Relaxed crystal structures

InMoO4 (Cmmm), relaxed in r2SCAN:
{"group": "Cmmm", "cell": {"a": 6.647, "b": 6.785, "c": 3.205}, "sites": [["In", "2a", 0, 0, 0], ["Mo", "2c", 0.5, 0, 0.5], ["O", "4h", 0.2157, 0, 0.5], ["O", "4i", 0, 0.3165, 0]]}

Ag4ZnIn (C2/m), relaxed in r2SCAN:
{"group": "C2/m", "cell": {"a": 9.759, "b": 4.547, "c": 5.768, "beta": 124.59}, "sites": [["Ag", "4i", 0.3184, 0, 0.1781], ["Ag", "4i", 0.3473, 0, 0.7034], ["Zn", "2a", 0, 0, 0], ["In", "2c", 0, 0, 0.5]]}

LiAu4In (C2/m), relaxed in r2SCAN:
{"group": "C2/m", "cell": {"a": 9.331, "b": 3.912, "c": 6.079, "beta": 108.6}, "sites": [["Li", "2a", 0, 0, 0], ["Au", "4i", 0.3375, 0, 0.6825], ["Au", "4i", 0.3387, 0, 0.1575], ["In", "2c", 0, 0, 0.5]]}

CaCd4In (P6/mmm), relaxed in r2SCAN:
{"group": "P6/mmm", "cell": {"a": 5.022, "c": 6.643}, "sites": [["Ca", "1a", 0, 0, 0], ["Cd", "4h", "1/3", "2/3", 0.2472], ["In", "1b", 0, 0, 0.5]]}
